Relaxed structures: Fm-3m ZrN(100) on Pna21 CdP2(010)

10 cells of ZrN(100) on 2 of CdP2(010), with [021] along [100]; the film is strained by +1.0% and −3.1% in the plane and +0.5% along its normal. The learned potential PET-MAD placed the film on the substrate, for up to three pairs of terminations. DFT then relaxed up to 6 Å on each side of the interface, with the rest of the substrate held and the rest of the film rigid, and the same atoms of each slab alone.

The interface (28 Cd, 60 N, 56 P and 60 Zr atoms), relaxed in r2SCAN+rVV10:
204
Lattice="0 9.9192 0 -10.3401 0 0 0 0 46.08" pbc="T T F"
Cd -5.304 1.208 6.79
Cd -0.134 1.208 6.79
P -7.185 9.587 7.212
P -2.014 9.587 7.212
P -8.476 1.167 8.272
P -3.306 1.167 8.272
P -5.917 8.567 8.671
P -0.747 8.567 8.671
Cd -7.952 3.349 9.438
Cd -2.782 3.349 9.438
P -9.641 9.915 9.715
P -4.471 9.915 9.715
P -9.675 5.179 9.833
P -4.505 5.179 9.833
Cd -7.695 8.373 10.543
Cd -2.525 8.373 10.543
P -5.921 3.811 10.884
P -0.75 3.811 10.884
P -8.575 6.155 11.439
P -3.405 6.155 11.439
Cd -5.185 1.514 11.692
Cd -0.015 1.514 11.692
P -6.998 4.927 12.4
P -1.828 4.927 12.4
P -6.983 9.857 12.614
P -1.813 9.857 12.614
Cd -10.337 6.48 13.299
Cd -5.167 6.48 13.299
P -8.55 1.186 13.522
P -3.38 1.186 13.522
P -5.965 8.733 14.157
P -0.795 8.733 14.157
Cd -7.752 3.439 14.381
Cd -2.582 3.439 14.381
P -9.568 0.062 15.066
P -4.398 0.062 15.066
P -9.568 5.022 15.315
P -4.398 5.022 15.315
Cd -7.752 8.398 16
Cd -2.582 8.398 16
P -5.965 3.774 16.224
P -0.795 3.774 16.224
P -8.55 6.145 16.858
P -3.38 6.145 16.858
Cd -10.337 1.521 17.082
Cd -5.167 1.521 17.082
P -6.983 4.897 17.767
P -1.813 4.897 17.767
P -6.983 9.857 18.016
P -1.813 9.857 18.016
Cd -10.337 6.48 18.701
Cd -5.167 6.48 18.701
P -8.55 1.186 18.925
P -3.38 1.186 18.925
P -5.965 8.733 19.56
P -0.795 8.733 19.56
Cd -7.752 3.439 19.783
Cd -2.582 3.439 19.783
P -4.355 9.912 20.433
P -9.585 0.082 20.52
P -4.399 5.027 20.712
P -9.484 5.115 20.704
Cd -2.58 8.256 21.307
Cd -7.709 8.424 21.419
P -5.985 3.772 21.579
P -0.781 3.923 21.569
Cd -4.902 1.648 22.272
P -8.414 6.117 22.327
P -3.43 6.085 22.33
Cd -10.328 1.72 22.459
P -1.853 4.78 23.246
P -7.079 4.575 23.27
P -2.608 1.542 23.533
P -6.804 0.333 23.583
P -2.541 9.291 23.662
Cd -0.087 6.547 23.85
P -8.585 1.47 24.26
Cd -5.198 5.936 24.343
Cd -7.678 7.757 24.958
Cd -4.42 8.417 25.138
P -0.981 8.582 25.058
P -5.621 0.852 25.384
P -3.683 2.043 25.378
P -9.775 0.156 25.501
Zr -2.708 0.761 27.695
Zr -9.943 1.697 27.697
Zr -6.839 2.68 27.723
N -8.905 3.697 27.719
Zr -3.738 3.695 27.696
N -5.816 4.676 27.693
N -2.682 5.681 27.719
Zr -4.774 6.665 27.734
Zr -1.649 7.702 27.687
Zr -8.907 8.676 27.68
N -3.721 8.678 27.735
N -1.628 2.723 27.775
Zr -0.637 4.696 27.82
Zr -7.878 5.708 27.756
N -9.957 6.681 27.756
N -6.822 7.677 27.819
Zr -5.823 9.644 27.794
N -7.86 0.729 27.868
N -4.785 1.733 27.936
N -0.707 9.669 27.935
N -6.841 2.712 29.941
N -3.731 3.708 29.949
N -2.716 0.732 29.968
N -9.943 1.727 29.962
Zr -5.799 4.699 30.036
N -0.636 4.7 29.97
N -7.876 5.686 29.955
Zr -2.717 5.694 30.045
N -4.772 6.681 29.982
N -1.668 7.667 29.967
N -8.906 8.663 29.969
N -5.804 9.653 30.017
Zr -7.889 0.724 30.08
Zr -4.768 1.729 30.081
Zr -1.667 2.706 30.063
Zr -8.899 3.702 30.058
Zr -9.95 6.698 30.055
Zr -6.839 7.667 30.059
Zr -3.721 8.654 30.051
Zr -0.644 9.658 30.081
N -7.875 0.731 32.34
Zr -2.705 0.731 32.34
Zr -9.943 1.723 32.34
N -4.773 1.723 32.34
Zr -6.841 2.715 32.34
N -1.671 2.715 32.34
N -8.909 3.707 32.34
Zr -3.739 3.707 32.34
N -5.807 4.699 32.34
Zr -0.637 4.699 32.34
Zr -7.875 5.691 32.34
N -2.705 5.691 32.34
N -9.943 6.683 32.34
Zr -4.773 6.683 32.34
N -6.841 7.674 32.34
Zr -1.671 7.674 32.34
Zr -8.909 8.666 32.34
N -3.739 8.666 32.34
Zr -5.807 9.658 32.34
N -0.637 9.658 32.34
Zr -7.875 0.731 34.643
N -2.705 0.731 34.643
N -9.943 1.723 34.643
Zr -4.773 1.723 34.643
N -6.841 2.715 34.643
Zr -1.671 2.715 34.643
Zr -8.909 3.707 34.643
N -3.739 3.707 34.643
Zr -5.807 4.699 34.643
N -0.637 4.699 34.643
N -7.875 5.691 34.643
Zr -2.705 5.691 34.643
Zr -9.943 6.683 34.643
N -4.773 6.683 34.643
Zr -6.841 7.674 34.643
N -1.671 7.674 34.643
N -8.909 8.666 34.643
Zr -3.739 8.666 34.643
N -5.807 9.658 34.643
Zr -0.637 9.658 34.643
Zr -2.706 0.73 36.926
Zr -9.944 1.722 36.926
Zr -6.842 2.714 36.926
Zr -3.74 3.706 36.926
Zr -0.638 4.698 36.926
Zr -7.876 5.689 36.926
Zr -4.774 6.681 36.926
Zr -1.672 7.673 36.926
Zr -8.91 8.665 36.926
Zr -5.808 9.657 36.926
N -7.874 0.731 36.959
N -4.772 1.723 36.959
N -1.67 2.715 36.959
N -8.908 3.707 36.959
N -5.806 4.699 36.959
N -2.704 5.69 36.959
N -9.942 6.682 36.959
N -6.84 7.674 36.959
N -3.738 8.666 36.959
N -0.636 9.658 36.959
Zr -7.874 0.732 39.121
Zr -4.772 1.724 39.121
Zr -1.67 2.716 39.121
Zr -8.908 3.708 39.121
Zr -5.806 4.7 39.121
Zr -2.704 5.692 39.121
Zr -9.942 6.684 39.121
Zr -6.84 7.676 39.121
Zr -3.738 8.668 39.121
Zr -0.636 9.659 39.121
N -2.702 0.733 39.331
N -9.94 1.725 39.331
N -6.838 2.717 39.331
N -3.736 3.709 39.331
N -0.634 4.701 39.331
N -7.872 5.693 39.331
N -4.77 6.685 39.331
N -1.668 7.677 39.331
N -8.906 8.669 39.331
N -5.804 9.661 39.331

The strained slab of Fm-3m ZrN(100) alone (60 N and 60 Zr atoms), relaxed in r2SCAN+rVV10:
120
Lattice="0 9.9192 0 -10.3401 0 0 0 0 25.6" pbc="T T F"
N -7.862 0.709 6.997
N -4.76 1.701 6.997
N -1.658 2.693 6.997
N -8.896 3.685 6.997
N -5.794 4.677 6.997
N -2.692 5.668 6.997
N -9.93 6.66 6.997
N -6.828 7.652 6.997
N -3.726 8.644 6.997
N -0.624 9.636 6.997
Zr -2.692 0.709 7.175
Zr -9.931 1.701 7.174
Zr -6.828 2.693 7.174
Zr -3.726 3.685 7.174
Zr -0.624 4.677 7.174
Zr -7.862 5.668 7.174
Zr -4.76 6.66 7.174
Zr -1.658 7.652 7.174
Zr -8.896 8.644 7.174
Zr -5.794 9.636 7.174
N -2.692 0.709 9.346
N -9.93 1.701 9.346
N -6.828 2.693 9.346
N -3.726 3.685 9.346
N -0.624 4.676 9.346
N -7.862 5.668 9.346
N -4.76 6.66 9.346
N -1.658 7.652 9.346
N -8.896 8.644 9.346
N -5.794 9.636 9.346
Zr -7.862 0.709 9.374
Zr -4.76 1.701 9.374
Zr -1.658 2.693 9.374
Zr -8.896 3.685 9.374
Zr -5.794 4.676 9.374
Zr -2.692 5.668 9.374
Zr -9.93 6.66 9.374
Zr -6.828 7.652 9.374
Zr -3.726 8.644 9.374
Zr -0.624 9.636 9.374
N -7.862 0.709 11.649
Zr -2.692 0.709 11.649
Zr -9.93 1.701 11.649
N -4.76 1.701 11.649
Zr -6.828 2.693 11.649
N -1.658 2.693 11.649
N -8.896 3.685 11.649
Zr -3.726 3.685 11.649
N -5.794 4.676 11.649
Zr -0.624 4.676 11.649
Zr -7.862 5.668 11.649
N -2.692 5.668 11.649
N -9.93 6.66 11.649
Zr -4.76 6.66 11.649
N -6.828 7.652 11.649
Zr -1.658 7.652 11.649
Zr -8.896 8.644 11.649
N -3.726 8.644 11.649
Zr -5.794 9.636 11.649
N -0.624 9.636 11.649
Zr -7.862 0.709 13.952
N -2.692 0.709 13.952
N -9.93 1.701 13.952
Zr -4.76 1.701 13.952
N -6.828 2.693 13.952
Zr -1.658 2.693 13.952
Zr -8.896 3.685 13.952
N -3.726 3.685 13.952
Zr -5.794 4.676 13.952
N -0.624 4.676 13.952
N -7.862 5.668 13.952
Zr -2.692 5.668 13.952
Zr -9.93 6.66 13.952
N -4.76 6.66 13.952
Zr -6.828 7.652 13.952
N -1.658 7.652 13.952
N -8.896 8.644 13.952
Zr -3.726 8.644 13.952
N -5.794 9.636 13.952
Zr -0.624 9.636 13.952
Zr -2.693 0.708 16.236
Zr -9.931 1.7 16.236
Zr -6.829 2.692 16.236
Zr -3.727 3.683 16.236
Zr -0.625 4.676 16.236
Zr -7.863 5.667 16.236
Zr -4.761 6.659 16.236
Zr -1.659 7.651 16.236
Zr -8.897 8.643 16.236
Zr -5.795 9.635 16.236
N -7.861 0.709 16.268
N -4.759 1.701 16.268
N -1.657 2.692 16.268
N -8.895 3.684 16.268
N -5.793 4.676 16.268
N -2.691 5.668 16.268
N -9.929 6.66 16.268
N -6.827 7.652 16.268
N -3.725 8.644 16.268
N -0.623 9.636 16.268
Zr -7.861 0.71 18.43
Zr -4.759 1.702 18.43
Zr -1.657 2.694 18.43
Zr -8.895 3.686 18.43
Zr -5.793 4.678 18.43
Zr -2.691 5.67 18.43
Zr -9.929 6.662 18.43
Zr -6.827 7.654 18.43
Zr -3.725 8.646 18.43
Zr -0.623 9.637 18.43
N -2.69 0.711 18.641
N -9.928 1.703 18.641
N -6.826 2.695 18.641
N -3.724 3.687 18.641
N -0.622 4.679 18.641
N -7.86 5.671 18.641
N -4.758 6.663 18.641
N -1.656 7.655 18.641
N -8.894 8.647 18.641
N -5.792 9.639 18.641
